Relaxed structures from a DFT study of P on Si's site at the Si core of the basal 90° Shockley partial in SiC (P63mc)

They can include metastable forms and reference structures, such as a clean host or a free molecule. Learned potentials proposed many of the starting structures, and made any amorphous part.

The defect in the dipole's cell (C448PSi447, charge +1), relaxed in r2SCAN:
896
Lattice="19.5527 -20.1928 -1.5565 17.7566 20.1928 1.5522 0 0 12.3107" pbc="T T T"
Si 8.974 -2.386 -0.185
C 8.89 -5.505 -0.063
C 17.578 -17.965 -0.014
Si 19.373 -17.341 -0.009
C 19.455 -15.449 -0.01
Si 15.948 -14.79 -0.012
Si 21.245 -14.823 -0.011
C 15.97 -12.904 -0.011
C 21.283 -12.921 -0.013
Si 14.207 -12.275 -0.013
Si 19.514 -12.287 -0.012
Si 24.854 -12.31 -0.02
C 14.203 -10.405 -0.011
C 19.521 -10.395 -0.011
C 24.865 -10.398 -0.014
Si 12.429 -9.789 -0.014
Si 17.744 -9.764 -0.011
Si 23.084 -9.756 -0.012
Si 28.433 -9.761 -0.016
C 12.411 -7.918 -0.019
C 17.72 -7.873 -0.01
C 23.076 -7.844 -0.01
C 28.442 -7.83 -0.009
Si 8.883 -7.353 -0.035
Si 14.171 -7.282 -0.012
Si 19.49 -7.241 -0.01
Si 24.858 -7.199 -0.009
Si 30.235 -7.206 -0.017
C 14.129 -5.406 -0.009
C 19.436 -5.351 -0.008
C 24.829 -5.285 -0.003
C 30.26 -5.286 -0.021
Si 10.644 -4.887 -0.019
Si 5.409 -4.812 -0.021
Si 15.874 -4.748 -0.007
Si 21.2 -4.707 -0.009
Si 32.081 -4.689 -0.012
Si 26.617 -4.621 0.031
C 10.653 -3.056 -0.009
C 5.491 -2.926 -0.019
C 15.773 -2.857 0
C 21.085 -2.811 -0.012
C 32.16 -2.778 -0.016
Si 13.988 -2.254 0.003
Si 3.791 -2.238 0.01
Si 19.264 -2.198 -0.006
Si 24.639 -2.119 0.012
Si 30.372 -2.107 -0.025
C 13.784 -0.366 0.027
C 19.056 -0.313 -0.003
C 36.011 -0.303 -0.006
C 26.563 -2.683 0.091
C 4.055 -0.346 0.071
Si 5.933 0.243 0.122
Si 11.991 0.229 0.07
Si 27.164 0.531 0.368
Si 9.406 0.205 1.201
C 8.072 -3.028 1.362
Si 25.076 0.527 1.403
C 8.968 2.096 1.413
C 20.23 -17.98 1.533
C 22.119 -15.466 1.529
C 16.807 -15.432 1.527
Si 23.921 -14.851 1.521
Si 18.589 -14.806 1.527
C 13.319 -12.894 1.528
C 18.623 -12.912 1.527
C 23.954 -12.939 1.521
Si 16.859 -12.278 1.527
Si 22.18 -12.295 1.525
C 11.549 -10.413 1.526
C 16.86 -10.398 1.527
C 22.191 -10.394 1.527
C 27.54 -10.407 1.522
Si 9.772 -9.807 1.524
Si 15.085 -9.775 1.527
Si 20.409 -9.761 1.528
Si 25.761 -9.755 1.525
C 9.765 -7.945 1.511
C 15.062 -7.894 1.526
C 20.391 -7.862 1.529
C 25.762 -7.831 1.529
Si 11.529 -7.324 1.526
Si 16.824 -7.256 1.529
Si 22.167 -7.226 1.529
Si 27.549 -7.189 1.534
C 6.257 -5.457 1.516
C 11.509 -5.465 1.529
C 16.772 -5.371 1.531
C 22.118 -5.331 1.531
C 27.556 -5.266 1.547
Si 8.03 -4.877 1.457
Si 13.241 -4.786 1.529
Si 18.526 -4.726 1.531
Si 23.89 -4.678 1.533
Si 29.383 -4.658 1.532
C 2.889 -2.871 1.541
C 13.167 -2.896 1.541
C 18.412 -2.833 1.534
C 23.774 -2.782 1.535
C 29.451 -2.756 1.534
Si 6.373 -2.358 1.526
Si 11.396 -2.31 1.526
Si 16.609 -2.216 1.541
Si 21.936 -2.177 1.533
Si 33.119 -2.175 1.527
C 21.692 -0.294 1.53
C 33.361 -0.28 1.501
Si 19.891 0.327 1.54
Si 35.166 0.335 1.524
Si 29.915 0.381 1.537
C 14.383 2.178 1.55
C 19.727 2.22 1.542
Si 5.183 2.797 1.544
Si 10.753 2.758 1.515
Si 16.154 2.822 1.545
Si 21.468 2.865 1.54
C 5.248 4.698 1.535
C 10.688 4.661 1.53
C 16.068 4.713 1.542
C 21.397 4.749 1.545
C 31.923 4.782 1.543
Si 7.057 5.308 1.508
Si 12.47 5.316 1.539
Si 17.837 5.355 1.542
Si 28.419 5.454 1.534
C 7.078 7.231 1.526
C 12.444 7.228 1.54
C 17.799 7.251 1.543
C 23.119 7.282 1.547
C 28.431 7.311 1.549
Si 10.655 7.854 1.537
Si 16.013 7.87 1.543
Si 21.34 7.888 1.544
Si 26.65 7.915 1.549
C 10.658 9.774 1.541
C 16.007 9.765 1.544
C 21.329 9.765 1.542
C 26.646 9.772 1.539
Si 14.23 10.402 1.543
Si 19.558 10.396 1.543
Si 24.867 10.383 1.54
C 24.867 12.249 1.535
C 14.252 12.31 1.546
C 19.572 12.287 1.544
Si 16.041 12.929 1.546
Si 21.348 12.899 1.542
C 16.096 14.825 1.549
C 21.39 14.78 1.543
Si 17.893 15.449 1.549
Si 27.655 -2.101 1.608
C 11.155 -0.421 1.592
C 1.345 -0.317 1.551
C 16.392 -0.331 1.558
Si 3.153 0.302 1.567
Si 14.569 0.285 1.582
C 3.353 2.194 1.551
C 30.057 2.319 1.612
C 24.926 2.382 1.56
Si 31.873 2.907 1.552
Si 26.666 3 1.588
C 26.666 4.846 1.574
Si 23.144 5.405 1.551
C 18.005 17.346 1.555
Si 16.258 17.994 1.552
C 28.148 -0.237 1.742
C 6.745 -0.523 1.758
C 8.277 -0.527 2.471
Si 8.808 -2.357 2.905
Si 8.883 -7.34 3.045
C 8.879 -5.481 3.02
Si 10.618 -4.831 3.049
Si 24.679 -2.124 3.044
C 24.411 -0.239 3
C 30.823 -0.249 3.014
Si 22.551 0.358 3.049
Si 7.942 2.72 2.971
C 7.954 4.642 3.026
C 17.573 -17.964 3.066
Si 19.369 -17.34 3.07
C 19.452 -15.448 3.067
Si 15.957 -14.778 3.067
Si 21.243 -14.822 3.066
C 15.976 -12.897 3.066
C 21.282 -12.92 3.064
Si 14.209 -12.277 3.07
Si 19.512 -12.287 3.066
Si 24.856 -12.312 3.058
C 14.206 -10.408 3.065
C 19.52 -10.396 3.067
C 24.867 -10.399 3.064
Si 12.432 -9.794 3.064
Si 17.743 -9.765 3.067
Si 23.085 -9.756 3.066
Si 28.433 -9.761 3.064
C 12.418 -7.928 3.059
C 17.719 -7.874 3.068
C 23.076 -7.845 3.068
C 28.442 -7.829 3.074
Si 14.173 -7.283 3.063
Si 19.489 -7.242 3.068
Si 24.858 -7.201 3.068
Si 30.235 -7.207 3.075
C 14.133 -5.407 3.064
C 19.434 -5.352 3.07
C 24.831 -5.289 3.069
C 30.262 -5.286 3.084
Si 5.41 -4.818 3.065
Si 15.873 -4.746 3.07
Si 21.198 -4.709 3.07
Si 32.089 -4.699 3.074
Si 26.62 -4.624 3.076
C 5.496 -2.941 3.073
C 10.575 -2.937 3.056
C 15.77 -2.853 3.077
C 21.079 -2.816 3.07
C 32.183 -2.801 3.078
C 26.57 -2.688 3.079
Si 3.786 -2.248 3.08
Si 13.979 -2.247 3.085
Si 19.261 -2.2 3.074
Si 30.413 -2.121 3.07
C 13.699 -0.366 3.139
C 3.973 -0.35 3.11
C 19.046 -0.316 3.072
C 36.001 -0.302 3.075
Si 5.767 0.24 3.146
Si 0.506 0.321 3.093
Si 17.245 0.311 3.085
Si 32.571 0.356 3.051
C 6.068 2.131 3.067
C 11.662 2.12 3.086
C 17.071 2.204 3.082
C 22.359 2.246 3.081
C 32.712 2.255 3.076
Si 2.489 2.831 3.093
Si 13.453 2.783 3.089
Si 18.825 2.843 3.079
Si 24.071 2.93 3.1
Si 34.494 2.872 3.076
P 29.278 3.003 3.097
C 13.377 4.682 3.08
C 18.742 4.73 3.08
C 24.032 4.8 3.101
C 29.302 4.79 3.083
Si 9.759 5.28 3.064
Si 15.157 5.336 3.082
Si 20.499 5.374 3.082
Si 25.777 5.448 3.107
Si 31.089 5.434 3.082
C 9.758 7.209 3.075
C 15.122 7.239 3.082
C 20.464 7.262 3.082
C 25.77 7.309 3.091
Si 7.978 7.863 3.069
Si 13.333 7.861 3.081
Si 18.682 7.878 3.081
Si 23.991 7.905 3.086
Si 29.311 7.922 3.082
C 13.332 9.768 3.083
C 18.673 9.765 3.082
C 23.984 9.769 3.08
Si 11.553 10.419 3.081
Si 16.899 10.399 3.082
Si 22.211 10.391 3.081
C 11.569 12.345 3.085
C 16.919 12.298 3.084
C 22.218 12.27 3.08
Si 18.7 12.918 3.084
Si 23.991 12.868 3.073
Si 13.367 12.951 3.084
C 18.754 14.808 3.087
C 13.411 14.854 3.085
Si 20.54 15.427 3.084
Si 15.223 15.466 3.087
C 15.328 17.366 3.088
Si 18.913 17.979 3.095
Si 11.82 0.22 3.187
C 27.594 2.402 3.152
Si 27.882 0.547 3.447
Si 8.34 0.214 4.293
C 8.058 -3.007 4.495
Si 29.969 0.523 4.466
C 8.796 2.082 4.502
C 20.229 -17.978 4.607
Si 22.038 -17.359 4.611
C 22.118 -15.464 4.603
C 16.803 -15.434 4.606
Si 18.586 -14.808 4.607
Si 23.92 -14.849 4.597
C 13.323 -12.891 4.607
C 18.622 -12.913 4.605
C 23.953 -12.938 4.597
Si 16.859 -12.279 4.607
Si 22.179 -12.295 4.602
C 11.549 -10.414 4.602
C 16.859 -10.398 4.606
C 22.191 -10.394 4.604
C 27.539 -10.409 4.599
Si 9.773 -9.808 4.599
Si 15.085 -9.774 4.605
Si 20.41 -9.76 4.605
Si 25.761 -9.754 4.603
C 9.766 -7.947 4.584
C 15.061 -7.892 4.603
C 20.392 -7.86 4.607
C 25.761 -7.829 4.608
Si 11.528 -7.322 4.589
Si 16.823 -7.256 4.606
Si 22.169 -7.223 4.607
Si 27.544 -7.18 4.613
C 6.258 -5.463 4.597
C 11.507 -5.459 4.582
C 16.771 -5.371 4.609
C 22.125 -5.325 4.608
C 27.534 -5.242 4.625
Si 8.021 -4.868 4.556
Si 13.248 -4.798 4.603
Si 18.525 -4.726 4.61
Si 23.902 -4.671 4.607
Si 29.338 -4.608 4.609
C 2.891 -2.865 4.621
C 13.182 -2.918 4.613
C 18.41 -2.834 4.613
C 23.808 -2.766 4.599
C 29.336 -2.627 4.605
Si 11.415 -2.364 4.626
Si 6.377 -2.299 4.609
Si 16.61 -2.217 4.617
Si 21.947 -2.175 4.602
Si 33.13 -2.176 4.609
C 1.36 -0.317 4.641
C 16.405 -0.331 4.623
C 21.693 -0.294 4.579
C 33.361 -0.281 4.607
Si 14.595 0.287 4.64
Si 19.89 0.327 4.601
Si 35.163 0.336 4.617
Si 25.116 0.383 4.598
C 3.367 2.189 4.635
C 14.398 2.18 4.623
C 19.722 2.22 4.616
C 24.975 2.283 4.622
C 30.117 2.409 4.568
Si 10.683 2.685 4.598
Si 5.203 2.782 4.628
Si 16.161 2.825 4.621
Si 21.462 2.865 4.616
Si 31.903 2.945 4.607
C 10.655 4.62 4.61
C 5.256 4.688 4.615
C 16.073 4.714 4.619
C 21.395 4.75 4.621
C 26.664 4.832 4.649
C 31.941 4.808 4.619
Si 7.064 5.295 4.588
Si 12.452 5.296 4.616
Si 17.84 5.357 4.62
Si 23.138 5.417 4.627
Si 28.418 5.444 4.647
C 7.08 7.223 4.604
C 12.436 7.217 4.618
C 17.8 7.252 4.62
C 23.115 7.29 4.624
C 28.43 7.304 4.617
Si 10.653 7.855 4.614
Si 16.014 7.871 4.62
Si 21.338 7.891 4.622
Si 26.65 7.913 4.625
C 10.658 9.774 4.618
C 16.007 9.766 4.621
C 21.328 9.767 4.62
C 26.646 9.77 4.616
Si 14.23 10.405 4.621
Si 19.557 10.397 4.621
Si 24.868 10.384 4.617
C 14.251 12.313 4.623
C 19.572 12.286 4.622
C 24.868 12.253 4.612
Si 16.041 12.93 4.623
Si 21.347 12.898 4.62
C 16.096 14.826 4.625
C 21.389 14.778 4.621
Si 17.893 15.451 4.626
C 18.004 17.35 4.632
Si 16.255 17.994 4.63
Si 27.38 -2.069 4.673
C 6.594 -0.403 4.688
Si 3.181 0.298 4.667
Si 26.673 2.981 4.69
C 11.025 -0.534 4.836
C 26.894 -0.226 4.799
C 9.483 -0.555 5.512
Si 8.974 -2.386 5.97
C 17.571 -17.964 6.14
Si 19.369 -17.341 6.145
C 19.454 -15.449 6.145
Si 15.942 -14.792 6.145
Si 21.244 -14.823 6.144
C 15.97 -12.904 6.144
C 21.283 -12.921 6.142
Si 14.208 -12.272 6.145
Si 19.513 -12.287 6.144
Si 24.853 -12.31 6.135
C 14.204 -10.402 6.142
C 19.52 -10.396 6.144
C 24.865 -10.398 6.141
Si 12.429 -9.79 6.141
Si 17.743 -9.764 6.144
Si 23.084 -9.756 6.143
Si 28.433 -9.761 6.139
C 12.411 -7.918 6.136
C 17.72 -7.873 6.145
C 23.076 -7.844 6.146
C 28.442 -7.83 6.146
Si 8.883 -7.353 6.12
Si 14.171 -7.282 6.143
Si 19.489 -7.241 6.146
Si 24.858 -7.199 6.147
Si 30.235 -7.206 6.138
C 8.89 -5.505 6.092
C 14.129 -5.406 6.146
C 19.436 -5.351 6.147
C 30.26 -5.286 6.135
Si 10.644 -4.887 6.136
Si 5.409 -4.812 6.134
Si 15.874 -4.748 6.149
Si 21.2 -4.707 6.146
Si 32.081 -4.689 6.144
C 10.653 -3.056 6.146
C 5.491 -2.926 6.136
C 21.085 -2.811 6.144
C 32.161 -2.779 6.139
Si 19.264 -2.198 6.149
Si 30.374 -2.108 6.125
C 24.234 -0.26 6.102
C 30.639 -0.203 6.075
Si 22.488 0.349 6.128
Si 32.499 0.37 6.123
C 11.689 2.121 6.141
C 22.353 2.245 6.148
C 32.682 2.258 6.148
Si 7.953 2.723 6.09
C 7.958 4.646 6.125
Si 9.76 5.283 6.144
Si 7.978 7.863 6.146
C 24.829 -5.285 6.152
Si 26.618 -4.619 6.186
C 15.773 -2.857 6.156
C 26.564 -2.68 6.246
Si 13.988 -2.254 6.158
Si 3.791 -2.238 6.166
Si 24.639 -2.118 6.167
C 13.784 -0.366 6.182
C 4.055 -0.346 6.226
C 19.056 -0.313 6.152
C 36.011 -0.303 6.15
Si 11.991 0.229 6.226
Si 0.501 0.322 6.168
Si 17.24 0.311 6.165
C 6.099 2.141 6.184
C 17.069 2.204 6.162
C 27.516 2.353 6.229
Si 13.465 2.795 6.153
Si 18.825 2.841 6.158
Si 24.069 2.934 6.153
Si 34.479 2.87 6.155
Si 29.257 2.956 6.184
C 13.382 4.689 6.155
C 18.742 4.728 6.159
C 24.03 4.801 6.158
C 29.296 4.819 6.17
Si 15.16 5.339 6.156
Si 20.5 5.373 6.16
Si 25.779 5.445 6.185
Si 31.068 5.429 6.164
C 9.759 7.212 6.152
C 15.124 7.241 6.158
C 20.464 7.261 6.161
C 25.771 7.309 6.167
Si 13.334 7.86 6.156
Si 18.682 7.878 6.16
Si 23.992 7.904 6.163
Si 29.313 7.92 6.16
C 13.334 9.766 6.158
C 18.673 9.765 6.16
C 23.984 9.769 6.157
Si 11.556 10.414 6.158
Si 16.898 10.399 6.16
Si 22.211 10.39 6.158
C 11.574 12.334 6.163
C 16.919 12.298 6.162
C 22.218 12.269 6.158
Si 13.37 12.948 6.164
Si 18.7 12.918 6.161
Si 23.991 12.866 6.153
C 13.417 14.85 6.168
C 18.754 14.809 6.164
Si 20.54 15.43 6.163
Si 15.226 15.465 6.166
C 15.335 17.365 6.169
Si 18.914 17.979 6.175
Si 5.933 0.243 6.278
Si 27.166 0.534 6.531
Si 9.406 0.204 7.356
C 8.072 -3.028 7.517
Si 8.03 -4.877 7.612
Si 25.075 0.533 7.56
C 8.968 2.096 7.568
C 20.227 -17.98 7.688
C 22.119 -15.466 7.684
C 16.806 -15.432 7.682
Si 23.92 -14.851 7.677
Si 18.586 -14.807 7.682
C 13.326 -12.882 7.683
C 18.623 -12.912 7.682
C 23.953 -12.939 7.676
Si 16.859 -12.279 7.682
Si 22.179 -12.295 7.681
C 11.549 -10.411 7.682
C 16.859 -10.398 7.682
C 22.191 -10.394 7.682
C 27.54 -10.407 7.678
Si 9.772 -9.806 7.679
Si 15.085 -9.775 7.682
Si 20.409 -9.761 7.683
Si 25.761 -9.755 7.68
C 9.765 -7.944 7.666
C 15.062 -7.894 7.681
C 20.391 -7.862 7.685
C 25.762 -7.831 7.685
Si 11.529 -7.325 7.681
Si 16.824 -7.256 7.684
Si 22.167 -7.226 7.685
Si 27.549 -7.188 7.69
C 6.257 -5.457 7.671
C 11.509 -5.465 7.684
C 16.772 -5.371 7.687
C 22.118 -5.33 7.686
C 27.557 -5.265 7.702
Si 13.241 -4.787 7.684
Si 18.526 -4.726 7.687
Si 23.891 -4.677 7.689
Si 29.384 -4.656 7.688
C 2.889 -2.871 7.697
C 13.167 -2.897 7.697
C 18.412 -2.833 7.689
C 23.775 -2.781 7.691
C 29.454 -2.754 7.688
Si 6.373 -2.358 7.681
Si 11.396 -2.311 7.681
Si 16.609 -2.216 7.696
Si 21.936 -2.176 7.688
Si 33.118 -2.173 7.683
C 11.155 -0.421 7.747
C 1.344 -0.317 7.707
C 16.392 -0.331 7.713
C 21.693 -0.293 7.685
C 33.358 -0.278 7.655
Si 3.153 0.302 7.723
Si 14.57 0.285 7.738
Si 19.892 0.328 7.695
Si 35.162 0.336 7.679
Si 29.924 0.394 7.682
C 3.352 2.194 7.706
C 14.383 2.178 7.705
C 19.728 2.22 7.696
C 30.084 2.29 7.707
C 24.913 2.385 7.706
Si 5.182 2.797 7.699
Si 10.753 2.758 7.67
Si 16.154 2.822 7.701
Si 21.47 2.865 7.694
Si 31.858 2.898 7.7
C 5.248 4.698 7.691
C 10.688 4.661 7.686
C 16.069 4.713 7.697
C 21.398 4.748 7.7
C 26.666 4.846 7.729
C 31.921 4.78 7.699
Si 7.057 5.308 7.663
Si 12.47 5.316 7.694
Si 17.838 5.355 7.698
Si 23.145 5.404 7.706
Si 28.424 5.461 7.708
C 7.077 7.231 7.682
C 12.444 7.228 7.696
C 17.799 7.251 7.698
C 23.12 7.281 7.702
C 28.427 7.321 7.697
Si 10.655 7.854 7.693
Si 16.013 7.87 7.698
Si 21.341 7.888 7.699
Si 26.65 7.918 7.704
C 10.658 9.774 7.697
C 16.007 9.765 7.699
C 21.33 9.764 7.698
C 26.644 9.776 7.694
Si 14.23 10.402 7.699
Si 19.558 10.396 7.699
Si 24.867 10.384 7.695
C 24.866 12.25 7.69
C 14.252 12.31 7.702
C 19.572 12.287 7.7
Si 16.041 12.929 7.702
Si 21.348 12.899 7.697
C 16.096 14.825 7.704
C 21.39 14.78 7.698
Si 17.893 15.449 7.705
C 18.005 17.346 7.711
Si 16.258 17.994 7.708
Si 27.659 -2.095 7.763
Si 26.66 2.992 7.762
C 6.745 -0.523 7.913
C 28.156 -0.238 7.893
C 8.277 -0.527 8.626
Si 8.808 -2.357 9.06
Si 7.942 2.719 9.127
C 17.568 -17.964 9.223
Si 19.366 -17.34 9.225
C 19.451 -15.448 9.222
Si 15.953 -14.779 9.222
Si 21.242 -14.822 9.221
C 15.977 -12.897 9.222
C 21.282 -12.92 9.22
Si 14.211 -12.274 9.222
Si 19.512 -12.287 9.221
Si 24.855 -12.312 9.213
C 14.206 -10.405 9.222
C 19.52 -10.396 9.222
C 24.867 -10.398 9.219
Si 12.432 -9.794 9.22
Si 17.742 -9.765 9.222
Si 23.085 -9.756 9.221
Si 28.433 -9.76 9.219
C 12.417 -7.928 9.215
C 17.719 -7.874 9.223
C 23.076 -7.845 9.223
C 28.442 -7.829 9.229
Si 8.882 -7.34 9.201
Si 14.173 -7.283 9.219
Si 19.489 -7.241 9.224
Si 24.858 -7.2 9.223
Si 30.235 -7.206 9.231
C 8.879 -5.481 9.175
C 14.133 -5.407 9.219
C 19.434 -5.352 9.226
C 24.832 -5.288 9.224
C 30.262 -5.286 9.239
Si 5.41 -4.818 9.22
Si 10.618 -4.831 9.204
Si 15.873 -4.746 9.226
Si 21.198 -4.709 9.225
Si 32.088 -4.696 9.23
Si 26.621 -4.622 9.231
C 5.496 -2.941 9.228
C 10.575 -2.937 9.211
C 15.77 -2.853 9.233
C 21.079 -2.816 9.225
C 32.182 -2.799 9.234
C 26.572 -2.687 9.234
Si 3.786 -2.248 9.236
Si 13.979 -2.247 9.24
Si 19.261 -2.199 9.229
Si 24.681 -2.122 9.199
Si 30.413 -2.112 9.226
C 19.046 -0.315 9.227
C 35.998 -0.301 9.231
C 24.411 -0.238 9.156
C 30.819 -0.245 9.172
Si 0.504 0.321 9.249
Si 17.246 0.311 9.241
Si 22.551 0.359 9.204
Si 32.564 0.362 9.208
C 6.068 2.131 9.222
C 11.663 2.12 9.241
C 17.072 2.204 9.237
C 22.356 2.246 9.236
C 32.706 2.257 9.232
Si 2.487 2.831 9.248
Si 13.453 2.783 9.245
Si 18.826 2.843 9.234
Si 34.484 2.873 9.232
C 7.954 4.642 9.181
C 13.378 4.682 9.235
C 18.742 4.73 9.236
C 29.302 4.851 9.239
Si 9.759 5.28 9.22
Si 15.157 5.335 9.237
Si 20.5 5.373 9.238
Si 31.072 5.44 9.237
C 9.758 7.209 9.23
C 15.122 7.239 9.237
C 20.464 7.262 9.238
C 25.771 7.31 9.246
Si 7.978 7.863 9.224
Si 13.333 7.861 9.237
Si 18.683 7.878 9.237
Si 23.993 7.904 9.241
Si 29.312 7.922 9.238
C 13.332 9.768 9.238
C 18.673 9.765 9.237
C 23.984 9.769 9.235
Si 11.553 10.419 9.236
Si 16.899 10.399 9.238
Si 22.211 10.391 9.236
C 11.569 12.345 9.24
C 16.919 12.298 9.24
C 22.217 12.27 9.235
Si 18.7 12.918 9.239
Si 23.99 12.869 9.229
Si 13.367 12.951 9.239
C 18.754 14.808 9.242
C 13.411 14.854 9.24
Si 20.54 15.427 9.24
Si 15.223 15.467 9.242
C 15.327 17.367 9.244
C 13.699 -0.366 9.295
C 3.973 -0.35 9.265
Si 5.767 0.24 9.301
Si 11.82 0.22 9.342
C 27.529 2.376 9.304
Si 24.069 2.929 9.256
Si 29.275 3.002 9.25
C 24.032 4.8 9.256
Si 25.78 5.446 9.263
Si 18.912 17.979 9.25
Si 27.874 0.563 9.599
Si 8.34 0.214 10.448
Si 29.967 0.54 10.629
C 9.766 -7.947 10.739
Si 11.528 -7.322 10.745
C 11.507 -5.459 10.737
Si 8.021 -4.868 10.711
C 8.058 -3.007 10.651
C 21.693 -0.293 10.735
C 8.796 2.082 10.658
Si 7.064 5.295 10.743
C 20.229 -17.978 10.762
Si 22.038 -17.359 10.765
C 22.119 -15.464 10.758
C 16.803 -15.434 10.761
Si 18.587 -14.808 10.762
Si 23.92 -14.849 10.752
C 13.323 -12.89 10.762
C 18.622 -12.913 10.761
C 23.953 -12.938 10.752
Si 16.859 -12.278 10.761
Si 22.179 -12.295 10.757
C 11.549 -10.414 10.76
C 16.859 -10.397 10.762
C 22.191 -10.394 10.76
C 27.539 -10.409 10.755
Si 9.773 -9.808 10.754
Si 15.085 -9.774 10.761
Si 20.41 -9.76 10.761
Si 25.761 -9.754 10.758
C 15.061 -7.892 10.76
C 20.393 -7.86 10.762
C 25.761 -7.829 10.763
Si 16.824 -7.255 10.762
Si 22.17 -7.223 10.762
Si 27.544 -7.18 10.768
C 6.258 -5.463 10.752
C 16.771 -5.371 10.764
C 22.125 -5.325 10.763
C 27.534 -5.242 10.781
Si 13.248 -4.798 10.758
Si 18.525 -4.726 10.765
Si 23.902 -4.67 10.762
Si 29.339 -4.605 10.765
C 2.891 -2.865 10.776
C 13.182 -2.918 10.768
C 18.411 -2.834 10.768
C 23.809 -2.766 10.754
C 29.337 -2.625 10.762
Si 11.415 -2.364 10.781
Si 6.377 -2.299 10.764
Si 16.61 -2.217 10.772
Si 21.947 -2.174 10.758
Si 33.128 -2.174 10.765
Si 27.38 -2.067 10.828
C 6.594 -0.403 10.843
C 1.359 -0.317 10.796
C 16.405 -0.331 10.779
C 33.357 -0.279 10.764
Si 3.181 0.298 10.822
Si 14.595 0.287 10.795
Si 19.89 0.327 10.757
Si 35.159 0.337 10.773
Si 25.116 0.385 10.754
C 3.366 2.189 10.789
C 14.399 2.181 10.778
C 19.723 2.22 10.772
C 24.96 2.284 10.788
C 30.14 2.391 10.787
Si 10.683 2.685 10.754
Si 5.202 2.782 10.783
Si 16.162 2.825 10.776
Si 21.463 2.865 10.773
Si 31.892 2.94 10.773
Si 26.666 2.973 10.827
C 10.655 4.62 10.765
C 5.256 4.688 10.77
C 16.073 4.714 10.775
C 21.395 4.75 10.777
C 26.664 4.832 10.805
C 31.941 4.809 10.774
Si 12.452 5.296 10.771
Si 17.84 5.357 10.775
Si 23.139 5.416 10.783
Si 28.424 5.451 10.783
C 7.08 7.223 10.759
C 12.436 7.217 10.773
C 17.8 7.251 10.776
C 23.116 7.289 10.78
C 28.427 7.315 10.779
Si 10.653 7.855 10.77
Si 16.014 7.871 10.775
Si 21.339 7.89 10.777
Si 26.651 7.917 10.781
C 10.658 9.774 10.774
C 16.007 9.766 10.776
C 21.328 9.766 10.775
C 26.644 9.774 10.771
Si 14.23 10.405 10.776
Si 19.557 10.397 10.776
Si 24.868 10.386 10.772
C 14.251 12.313 10.778
C 19.572 12.286 10.777
C 24.867 12.254 10.767
Si 16.041 12.931 10.778
Si 21.347 12.898 10.775
C 16.095 14.826 10.781
C 21.389 14.779 10.777
Si 17.892 15.451 10.782
C 18.003 17.35 10.788
Si 16.253 17.995 10.785
C 11.025 -0.534 10.991
C 26.894 -0.233 10.954
C 9.483 -0.555 11.668
C 30.636 -0.2 12.245
Si 7.953 2.723 12.245
C 24.233 -0.262 12.258
Si 0.501 0.322 12.322
Si 17.24 0.311 12.321
Si 22.487 0.349 12.285
Si 32.497 0.371 12.283
C 6.099 2.141 12.338
C 11.689 2.121 12.297
C 17.069 2.204 12.318
C 22.352 2.245 12.31
C 32.685 2.258 12.317
Si 13.465 2.795 12.308
Si 18.825 2.841 12.314
Si 24.069 2.932 12.312
Si 34.481 2.87 12.316
Si 29.257 2.958 12.327
C 7.958 4.646 12.281
C 13.382 4.689 12.311
C 18.742 4.728 12.315
C 24.03 4.8 12.316
C 29.295 4.821 12.323
Si 9.76 5.283 12.299
Si 15.16 5.339 12.312
Si 20.5 5.373 12.316
Si 25.778 5.446 12.332
Si 31.068 5.43 12.311
C 9.759 7.212 12.307
C 15.124 7.241 12.313
C 20.464 7.261 12.316
C 25.771 7.309 12.323
Si 7.978 7.863 12.302
Si 13.334 7.86 12.311
Si 18.682 7.878 12.315
Si 23.992 7.904 12.318
Si 29.313 7.92 12.315
C 13.334 9.766 12.313
C 18.673 9.765 12.315
C 23.984 9.769 12.312
Si 11.556 10.415 12.314
Si 16.898 10.399 12.315
Si 22.211 10.39 12.314
C 11.574 12.334 12.318
C 16.919 12.298 12.317
C 22.218 12.269 12.313
Si 13.369 12.949 12.319
Si 18.7 12.919 12.317
Si 23.991 12.866 12.308
C 18.754 14.809 12.319
C 13.417 14.851 12.323
Si 20.54 15.43 12.318
Si 15.226 15.466 12.321
C 15.333 17.366 12.325
Si 18.914 17.98 12.33
C 27.517 2.351 12.383
